Relaxed surfaces of Ag19Te2 (P-4m2)

Miller indices refer to the conventional cell with roughly a = 4.1 Å, c = 24.1 Å. A slab's termination, or an adsorbate's site, needn't be the most stable one. Unless it was free, the lattice is the bulk crystal's, which may come from another functional.

A (001) slab (38 Ag and 4 Te atoms), relaxed in r2SCAN+rVV10:
42
Lattice="5.8511 0 0 0 5.8511 0 0 0 37.9374" pbc="T T F"
Ag 1.393 1.45 8.994
Te 4.319 1.45 8.972
Te 1.393 4.375 8.974
Ag 2.891 2.947 10.994
Ag 5.746 2.947 10.994
Ag 2.892 5.803 10.994
Ag 5.747 5.803 10.994
Ag 1.393 1.45 12.982
Ag 4.319 1.45 12.987
Ag 1.393 4.375 12.987
Ag 4.319 4.375 13.042
Ag 2.85 2.907 14.979
Ag 5.788 2.907 14.979
Ag 2.85 5.844 14.979
Ag 5.787 5.844 14.979
Ag 1.393 4.376 16.947
Ag 1.393 1.45 16.973
Ag 4.319 1.45 16.95
Ag 4.319 4.376 16.958
Ag 2.856 2.916 18.94
Ag 5.782 2.916 18.94
Ag 2.856 5.835 18.94
Ag 5.782 5.835 18.94
Ag 1.393 1.451 20.93
Ag 4.319 1.451 20.907
Ag 1.393 4.376 20.923
Ag 4.319 4.376 20.934
Ag 2.862 2.908 22.901
Ag 5.776 2.908 22.901
Ag 2.862 5.845 22.901
Ag 5.776 5.845 22.901
Ag 1.393 4.377 24.839
Ag 1.393 1.451 24.894
Ag 4.319 1.451 24.899
Ag 4.319 4.377 24.894
Ag 2.821 2.949 26.886
Ag 5.817 2.949 26.887
Ag 2.821 5.805 26.887
Ag 5.817 5.805 26.886
Te 1.393 1.451 28.909
Ag 4.319 1.451 28.886
Te 4.319 4.377 28.907

A (100) slab (57 Ag and 6 Te atoms), relaxed in r2SCAN+rVV10 with the first 21 atoms held:
63
Lattice="4.1373 0 0 0 23.5374 0 0 0 24.7434" pbc="T T F"
Ag 0 0 11.337
Ag 2.069 2.004 11.337
Ag 0 3.987 11.337
Ag 2.069 5.985 11.337
Ag 0 7.942 11.337
Te 2.069 9.943 11.337
Ag 0 11.769 11.337
Ag 0 15.595 11.337
Ag 2.069 17.572 11.337
Ag 0 19.55 11.337
Ag 2.069 21.546 11.337
Ag 2.069 0 13.406
Ag 0 1.992 13.406
Ag 2.069 3.988 13.406
Ag 0 5.965 13.406
Ag 2.069 8.012 13.406
Te 0 13.595 13.406
Ag 2.069 15.526 13.406
Ag 0 17.552 13.406
Ag 2.069 19.55 13.406
Ag 0 21.533 13.406
Te 2.069 9.691 6.777
Ag 0 7.865 7.213
Ag 0 0.001 7.266
Ag 2.069 1.997 7.269
Ag 0 3.996 7.276
Ag 2.069 5.945 7.319
Ag 0 15.717 7.284
Ag 2.069 17.593 7.331
Ag 0 19.534 7.286
Ag 2.069 21.531 7.263
Ag 0 10.526 8.656
Te 0 13.449 8.964
Ag 2.069 8.089 9.217
Ag 0 1.98 9.283
Ag 2.069 3.969 9.298
Ag 0 5.97 9.31
Ag 2.069 15.372 9.334
Ag 0 17.536 9.336
Ag 2.069 19.572 9.307
Ag 0 21.535 9.279
Ag 2.069 23.533 9.286
Ag 0 3.98 15.439
Ag 2.069 6.024 15.392
Ag 0 8.169 15.366
Ag 2.069 17.54 15.414
Ag 0 19.563 15.439
Ag 0 0.01 15.459
Ag 2.069 2.01 15.468
Ag 2.069 21.561 15.457
Ag 0 15.433 15.562
Te 2.069 10.19 15.76
Ag 0 12.259 15.974
Ag 2.069 4.036 17.446
Ag 0 5.997 17.391
Ag 2.069 7.928 17.38
Ag 0 17.598 17.418
Ag 2.069 0.003 17.477
Ag 0 2.018 17.478
Ag 2.069 19.536 17.45
Ag 0 21.539 17.467
Ag 2.069 15.692 17.559
Te 0 14.021 18.126

A (001) slab (19 Ag and 2 Te atoms), relaxed in r2SCAN+rVV10 with the first 12 atoms held:
21
Lattice="4.1373 0 0 0 4.1373 0 0 0 36.1112" pbc="T T F"
Ag 2.069 0 12.984
Ag 0 2.069 13.003
Ag 0 0 14.981
Ag 2.069 2.069 14.982
Ag 2.069 0 16.965
Ag 0 2.069 16.977
Ag 0 0 18.969
Ag 2.069 2.069 18.969
Ag 2.069 0 20.96
Ag 0 2.069 20.973
Ag 0 0 22.957
Ag 2.069 2.069 22.956
Te 2.069 0 8.716
Ag 0 2.069 8.959
Ag 0 0 10.999
Ag 2.069 2.069 10.998
Ag 2.069 0 24.919
Ag 0 2.069 24.954
Ag 0 0 26.946
Ag 2.069 2.069 26.946
Te 0 2.069 28.798

A (101) slab (57 Ag and 6 Te atoms), relaxed in r2SCAN+rVV10 with the first 23 atoms held:
63
Lattice="4.1373 0 0 0 23.8983 0 0 0 27.3492" pbc="T T F"
Ag 0 4.801 11.645
Ag 2.069 16.591 11.617
Ag 2.069 6.816 11.999
Ag 0 18.539 11.96
Ag 2.069 20.504 12.305
Ag 0 22.466 12.65
Ag 2.069 0.541 12.997
Te 0 12.315 12.966
Ag 0 2.495 13.34
Ag 2.069 14.217 13.3
Ag 2.069 4.462 13.686
Ag 0 16.213 13.651
Ag 0 6.39 14.025
Ag 2.069 18.18 13.997
Ag 0 20.134 14.34
Te 2.069 8.36 14.371
Ag 0 10.158 14.687
Ag 2.069 22.108 14.687
Ag 0 0.171 15.032
Ag 0 13.927 15.35
Ag 2.069 2.137 15.378
Ag 0 4.085 15.72
Ag 2.069 15.874 15.692
Ag 0 15.519 7.29
Ag 2.069 17.372 7.636
Ag 0 19.262 7.959
Ag 2.069 21.212 8.295
Ag 0 23.182 8.642
Te 0 13.079 8.689
Ag 2.069 1.241 8.985
Ag 2.069 14.891 9.233
Ag 0 3.208 9.323
Ag 0 16.934 9.643
Ag 2.069 5.154 9.706
Te 2.069 8.984 9.784
Ag 2.069 18.916 9.963
Ag 0 7.13 10.062
Ag 0 20.857 10.281
Ag 0 10.76 10.591
Ag 2.069 22.821 10.633
Ag 0 0.884 10.969
Ag 0 14.566 11.208
Ag 2.069 2.839 11.318
Ag 0 17.828 16.022
Ag 2.069 6.162 16.152
Ag 2.069 19.786 16.369
Ag 0 21.747 16.704
Ag 0 8.514 16.981
Ag 2.069 23.713 17.056
Ag 2.069 13.349 17.161
Te 0 11.497 17.315
Ag 0 1.752 17.374
Ag 0 15.493 17.633
Ag 2.069 3.741 17.68
Ag 2.069 17.458 18.016
Ag 0 5.758 18.099
Ag 0 19.429 18.35
Ag 2.069 21.388 18.697
Te 2.069 7.681 18.818
Ag 0 23.354 19.043
Ag 2.069 1.408 19.376
Ag 0 3.293 19.699
Ag 2.069 5.144 20.026

A (111) slab (76 Ag and 8 Te atoms), relaxed in r2SCAN+rVV10 with the first 32 atoms held:
84
Lattice="5.8511 0 0 2.9255 23.7186 0 0 0 25.7876" pbc="T T F"
Ag 4.388 16.897 10.819
Ag 7.314 16.877 10.817
Ag 2.926 7.229 11.091
Ag 5.851 7.16 11.083
Ag 4.388 20.84 11.309
Ag 7.314 20.828 11.308
Ag 5.851 10.957 11.555
Ag 1.463 1.087 11.802
Ag 4.388 1.074 11.8
Ag 2.926 14.685 12.018
Ag 5.851 14.754 12.027
Ag 1.463 5.037 12.293
Ag 4.388 5.018 12.291
Ag 2.926 18.679 12.515
Ag 5.851 18.679 12.515
Te 1.463 8.964 12.781
Ag 2.926 22.636 13.006
Ag 5.851 22.636 13.006
Te 4.388 12.589 13.232
Ag 2.926 2.874 13.498
Ag 5.851 2.875 13.498
Ag 4.388 16.516 13.72
Ag 7.314 16.536 13.722
Ag 2.926 6.799 13.986
Ag 5.851 6.868 13.995
Ag 4.388 20.467 14.211
Ag 7.314 20.479 14.212
Ag 2.926 10.596 14.458
Ag 1.463 0.714 14.704
Ag 4.388 0.726 14.705
Ag 5.851 14.325 14.921
Ag 2.926 14.393 14.93
Te 4.374 14.974 6.656
Ag 2.932 23.331 7.358
Ag 5.854 23.331 7.359
Ag 2.951 3.616 7.819
Ag 5.855 3.625 7.826
Ag 7.29 17.294 7.996
Ag 4.396 17.355 7.996
Ag 5.982 7.842 8.442
Ag 4.193 12.679 8.418
Ag 4.389 21.142 8.4
Ag 7.315 21.168 8.42
Ag 2.94 7.852 8.466
Ag 1.469 1.464 8.886
Ag 4.396 1.464 8.905
Ag 5.842 14.994 9.03
Ag 2.92 15.128 9.047
Te 4.489 10.036 9.135
Ag 1.494 5.519 9.273
Ag 4.398 5.503 9.365
Ag 2.917 19.064 9.61
Ag 5.855 19.072 9.616
Ag 2.933 22.997 10.138
Ag 5.846 22.995 10.14
Te 7.374 13.012 10.176
Ag 2.919 3.266 10.613
Ag 5.867 3.271 10.614
Ag 1.463 4.661 15.17
Ag 4.385 4.681 15.173
Ag 2.941 18.287 15.392
Ag 5.844 18.291 15.393
Te 4.456 8.564 15.827
Ag 2.93 22.258 15.934
Ag 5.85 22.259 15.934
Ag 2.931 2.496 16.405
Ag 5.839 2.506 16.411
Ag 7.322 16.052 16.642
Ag 4.418 16.036 16.727
Ag 5.843 6.431 16.937
Te 1.563 11.537 16.875
Ag 2.91 6.595 16.972
Ag 4.396 20.143 17.111
Ag 7.321 20.139 17.084
Ag 4.389 0.345 17.519
Ag 1.461 0.378 17.513
Ag 5.857 13.708 17.549
Ag 1.214 8.897 17.573
Ag 3.055 13.725 17.576
Ag 1.473 4.231 17.999
Ag 4.36 4.29 18.007
Ag 2.932 17.954 18.149
Ag 5.874 17.963 18.155
Te 1.431 6.615 19.336

A (116) slab (95 Ag and 10 Te atoms), relaxed in r2SCAN+rVV10 with the first 21 atoms held:
105
Lattice="5.8511 0 0 0 29.362 0 0 0 23.9792" pbc="T T F"
Te 1.463 4.777 11.909
Ag 0 7.199 11.89
Ag 2.926 7.255 11.932
Ag 1.463 9.714 11.941
Ag 4.388 9.698 11.929
Ag 0 2.438 11.99
Ag 0 12.174 11.951
Ag 2.926 12.174 11.951
Ag 1.463 14.638 11.964
Ag 4.388 14.648 11.972
Ag 0 17.119 11.99
Ag 2.926 17.119 11.99
Ag 1.463 19.6 12.015
Ag 4.388 19.59 12.008
Ag 0 22.065 12.028
Ag 2.926 22.065 12.028
Ag 1.463 24.525 12.038
Ag 4.388 24.54 12.05
Ag 2.926 26.984 12.047
Te 1.463 0.1 12.07
Ag 0 27.04 12.089
Te 1.257 3.538 6.387
Te 1.422 8.588 6.982
Ag 2.957 10.866 7.244
Ag 5.792 10.872 7.241
Ag 1.455 13.286 7.288
Ag 4.38 13.271 7.306
Ag 2.923 15.724 7.31
Ag 5.84 15.723 7.309
Ag 1.455 18.182 7.335
Ag 4.381 18.184 7.328
Ag 2.913 20.652 7.351
Ag 5.84 20.655 7.351
Ag 1.442 23.149 7.378
Ag 4.366 23.149 7.362
Ag 2.891 25.654 7.404
Ag 5.801 25.652 7.403
Ag 2.706 1.379 7.508
Ag 1.368 28.191 7.479
Ag 4.314 28.18 7.524
Ag 5.764 1.532 7.743
Ag 0.695 5.842 7.91
Ag 2.987 4.282 8.37
Te 4.319 6.453 9.51
Ag 0.018 8.906 9.496
Ag 2.903 8.906 9.467
Ag 1.461 11.41 9.635
Ag 4.384 11.427 9.625
Ag 0.006 13.918 9.634
Ag 2.911 13.919 9.635
Ag 1.459 16.42 9.652
Ag 4.385 16.393 9.653
Ag 2.926 18.896 9.672
Ag 5.842 18.896 9.672
Ag 1.456 21.38 9.687
Ag 4.381 21.398 9.686
Ag 2.907 23.884 9.703
Ag 5.844 23.88 9.702
Ag 1.432 26.412 9.725
Ag 4.369 26.373 9.735
Ag 2.88 28.989 9.769
Ag 5.753 28.978 9.831
Te 4.125 2.219 9.851
Te 4.125 2.658 14.128
Ag 5.753 5.26 14.148
Ag 2.88 5.25 14.21
Ag 4.369 7.866 14.244
Ag 1.432 7.827 14.254
Ag 2.907 10.355 14.277
Ag 5.844 10.359 14.277
Ag 4.381 12.841 14.293
Ag 1.456 12.859 14.292
Ag 2.926 15.342 14.307
Ag 5.842 15.343 14.307
Ag 1.459 17.819 14.327
Ag 4.385 17.846 14.326
Ag 0.006 20.321 14.345
Ag 2.911 20.32 14.344
Ag 1.461 22.828 14.344
Ag 4.384 22.812 14.354
Ag 0.018 25.333 14.484
Ag 2.903 25.333 14.512
Te 4.319 27.785 14.47
Ag 2.987 0.595 15.609
Ag 0.695 28.396 16.07
Ag 5.764 3.345 16.237
Ag 2.706 3.498 16.472
Ag 1.368 6.048 16.5
Ag 4.314 6.058 16.455
Ag 2.891 8.585 16.576
Ag 5.801 8.587 16.576
Ag 1.442 11.089 16.601
Ag 4.366 11.09 16.617
Ag 2.913 13.586 16.628
Ag 5.84 13.583 16.628
Ag 1.455 16.057 16.644
Ag 4.381 16.055 16.651
Ag 2.923 18.514 16.669
Ag 5.84 18.515 16.67
Ag 1.455 20.953 16.692
Ag 4.38 20.968 16.673
Ag 2.957 23.373 16.736
Ag 5.792 23.366 16.739
Te 1.422 25.65 16.997
Te 1.257 1.339 17.593

A (112) slab (76 Ag and 8 Te atoms), relaxed in r2SCAN+rVV10 with the first 28 atoms held:
84
Lattice="5.8511 0 0 0 24.2538 0 0 0 24.8754" pbc="T T F"
Ag 1.463 4.044 11.042
Ag 4.388 4.025 11.038
Ag 0 10.01 11.018
Ag 1.463 15.975 10.994
Ag 4.388 15.994 10.999
Ag 0 22.136 11.018
Ag 2.926 22.136 11.018
Ag 0 13.723 11.941
Ag 2.926 13.656 11.924
Ag 0 1.753 11.98
Ag 2.926 1.752 11.98
Te 1.463 7.884 11.997
Ag 1.463 19.839 11.954
Ag 4.388 19.851 11.957
Ag 2.926 5.591 12.934
Te 4.388 11.429 12.878
Ag 0 17.561 12.895
Ag 2.926 17.561 12.895
Ag 1.463 23.716 12.918
Ag 4.388 23.728 12.921
Ag 0 5.658 12.951
Ag 1.463 15.289 13.838
Ag 4.388 15.27 13.833
Ag 1.463 3.319 13.877
Ag 4.388 3.338 13.882
Ag 2.926 9.304 13.857
Ag 0 21.431 13.857
Ag 2.926 21.431 13.857
Te 4.361 14.461 6.636
Ag 0.006 19.047 7.335
Ag 2.915 19.037 7.336
Ag 1.466 0.85 7.378
Ag 4.393 0.868 7.4
Ag 0.129 7.28 7.63
Ag 2.904 7.273 7.65
Ag 4.396 16.766 8.132
Ag 1.487 4.896 8.25
Ag 4.161 12.083 8.222
Ag 1.445 16.739 8.155
Ag 2.935 22.824 8.184
Ag 5.845 22.821 8.184
Ag 4.397 4.876 8.298
Te 4.456 9.354 8.553
Ag 5.839 14.371 9.007
Ag 2.913 14.493 9.038
Ag 2.92 2.55 9.094
Ag 0.017 2.557 9.09
Ag 1.464 20.607 9.127
Ag 4.386 20.595 9.125
Te 1.509 12.229 9.89
Ag 1.463 0.199 10.105
Ag 4.39 0.196 10.112
Ag 2.925 18.268 10.078
Ag 5.847 18.274 10.081
Ag 2.986 6.439 10.222
Ag 5.797 6.393 10.205
Ag 0.06 12.874 14.653
Ag 2.872 12.92 14.671
Ag 0 1.045 14.797
Ag 2.921 1.04 14.794
Ag 1.464 19.117 14.764
Ag 4.389 19.115 14.771
Te 4.434 7.084 14.985
Ag 1.46 22.973 15.75
Ag 4.389 22.96 15.749
Ag 5.838 4.821 15.837
Ag 2.943 16.757 15.785
Ag 5.845 16.764 15.782
Ag 2.913 4.942 15.868
Te 1.53 9.96 16.322
Ag 1.472 14.437 16.577
Ag 4.413 14.417 16.626
Ag 1.471 2.547 16.744
Ag 4.371 2.574 16.721
Ag 1.236 7.231 16.654
Ag 0.009 20.743 16.691
Ag 2.919 20.746 16.691
Ag 3.055 12.034 17.246
Ag 5.829 12.041 17.225
Ag 2.932 0.266 17.54
Ag 5.84 0.276 17.539
Ag 1.468 18.446 17.475
Ag 4.392 18.463 17.497
Te 1.435 4.852 18.239

A (114) slab (76 Ag and 8 Te atoms), relaxed in r2SCAN+rVV10 with the first 30 atoms held:
84
Lattice="5.8511 0 0 0 26.286 0 0 0 25.6657" pbc="T T F"
Te 4.388 11.522 11.026
Ag 1.463 24.824 11.105
Ag 4.388 24.813 11.1
Ag 2.926 9.236 11.523
Ag 0 22.379 11.523
Ag 2.926 22.379 11.523
Ag 1.463 19.933 11.941
Ag 4.388 19.944 11.946
Te 4.388 6.949 12.02
Ag 0 4.507 12.439
Ag 0 17.506 12.368
Ag 2.926 17.505 12.367
Ag 2.926 4.569 12.47
Ag 1.463 15.084 12.797
Ag 4.388 15.066 12.788
Ag 1.463 2.103 12.878
Ag 4.388 2.086 12.869
Ag 0 12.6 13.196
Ag 2.926 12.662 13.226
Ag 0 25.95 13.298
Ag 2.926 25.949 13.298
Te 1.463 10.22 13.646
Ag 1.463 23.511 13.72
Ag 4.388 23.522 13.725
Ag 0 7.933 14.143
Ag 0 21.076 14.143
Ag 2.926 21.076 14.143
Te 1.463 5.647 14.64
Ag 1.463 18.642 14.566
Ag 4.388 18.631 14.56
Ag 3.04 7.226 7.571
Ag 5.811 7.2 7.57
Ag 1.468 4.74 7.806
Ag 4.403 4.763 7.772
Ag 0.006 2.275 8.121
Ag 2.926 2.277 8.12
Te 1.387 14.421 8.266
Ag 1.464 26.113 8.511
Ag 4.39 26.115 8.531
Ag 0.001 23.675 8.923
Ag 2.925 23.676 8.923
Te 1.494 9.015 8.971
Ag 1.461 21.25 9.341
Ag 4.388 21.248 9.34
Ag 1.152 11.745 9.372
Ag 2.925 18.839 9.76
Ag 5.847 18.834 9.76
Ag 2.861 5.917 9.956
Ag 0.069 5.964 9.977
Ag 1.468 16.418 10.167
Ag 4.37 16.402 10.181
Ag 1.467 3.41 10.286
Ag 4.383 3.412 10.294
Ag 2.899 13.844 10.52
Ag 5.8 13.98 10.598
Ag 0.004 0.968 10.701
Ag 2.922 0.963 10.7
Ag 2.929 16.201 14.965
Ag 5.847 16.206 14.966
Ag 2.874 3.19 15.067
Ag 5.824 3.326 15.145
Ag 1.457 13.757 15.371
Ag 4.392 13.759 15.38
Ag 1.444 0.767 15.485
Ag 4.394 0.751 15.499
Ag 2.995 11.205 15.688
Ag 5.787 11.252 15.71
Ag 0 24.616 15.906
Ag 2.921 24.621 15.906
Ag 4.078 5.424 16.293
Ag 1.462 22.207 16.325
Ag 4.387 22.205 16.325
Te 4.42 8.154 16.695
Ag 2.926 19.78 16.742
Ag 5.85 19.779 16.743
Ag 1.464 17.34 17.135
Ag 4.39 17.342 17.155
Te 4.313 2.748 17.4
Ag 0 14.892 17.546
Ag 2.931 14.894 17.545
Ag 1.478 12.406 17.893
Ag 4.393 12.429 17.86
Ag 0.115 9.943 18.095
Ag 2.885 9.969 18.095

A (113) slab (76 Ag and 8 Te atoms), relaxed in r2SCAN+rVV10 with the first 31 atoms held:
84
Lattice="5.8511 0 0 2.9255 25.1205 0 0 0 24.7847" pbc="T T F"
Te 4.388 10.183 10.637
Ag 1.463 2.012 10.713
Ag 4.388 2.03 10.72
Ag 7.314 18.643 10.67
Ag 4.388 18.655 10.674
Ag 2.926 16.273 11.347
Ag 5.851 16.274 11.347
Ag 2.926 7.961 11.37
Ag 2.926 24.768 11.392
Ag 5.851 24.768 11.392
Ag 4.388 13.891 12.02
Ag 7.314 13.909 12.027
Te 4.388 5.739 12.102
Ag 4.388 22.399 12.07
Ag 7.314 22.387 12.066
Ag 2.926 11.546 12.707
Ag 5.851 11.481 12.682
Ag 2.926 20.01 12.74
Ag 5.851 20.01 12.74
Ag 2.926 3.418 12.798
Ag 5.851 3.353 12.774
Te 1.463 9.161 13.378
Ag 4.388 17.621 13.411
Ag 7.314 17.633 13.415
Ag 1.463 1.008 13.461
Ag 4.388 0.99 13.454
Ag 5.851 6.939 14.111
Ag 2.926 15.252 14.088
Ag 5.851 15.251 14.088
Ag 2.926 23.746 14.134
Ag 5.851 23.746 14.133
Ag 3.008 14.941 7.01
Ag 5.807 14.931 7.024
Te 1.496 12.622 7.332
Ag 2.92 22.005 7.42
Ag 5.854 22.001 7.399
Ag 5.787 5.382 7.503
Ag 3.031 5.455 7.596
Ag 7.315 19.636 7.971
Ag 4.387 19.652 7.97
Ag 4.388 3.048 8.058
Ag 1.463 3.052 8.1
Ag 2.942 17.29 8.544
Ag 2.922 0.673 8.646
Ag 5.854 0.664 8.64
Ag 5.839 17.284 8.554
Te 1.42 7.222 8.934
Ag 4.393 23.454 9.317
Ag 7.308 23.467 9.319
Ag 4.39 14.933 9.382
Ag 7.33 14.938 9.386
Ag 2.913 12.487 9.853
Ag 5.878 12.542 9.857
Ag 2.923 21.03 10.045
Ag 5.851 21.043 10.041
Ag 2.848 4.483 10.144
Ag 5.918 4.57 10.12
Ag 1.367 9.996 10.135
Ag 7.323 12.823 14.724
Ag 4.392 12.855 14.708
Ag 2.971 7.067 14.75
Ag 4.402 21.361 14.772
Ag 7.305 21.37 14.778
Te 1.506 4.6 15.011
Ag 5.83 2.316 15.531
Ag 2.987 10.197 15.527
Ag 5.854 10.426 15.467
Ag 2.931 18.943 15.478
Ag 5.856 18.939 15.476
Ag 2.992 2.36 15.654
Ag 4.395 16.62 16.177
Ag 7.318 16.606 16.153
Ag 4.33 25.026 16.175
Ag 7.408 25.041 16.17
Te 4.676 8.182 16.587
Ag 5.854 14.25 16.772
Ag 2.942 14.266 16.775
Ag 2.93 22.66 16.841
Ag 5.873 22.741 16.884
Ag 1.502 11.905 17.332
Ag 4.377 11.895 17.302
Ag 4.407 20.349 17.408
Ag 7.315 20.339 17.412
Te 2.953 0.998 18.092
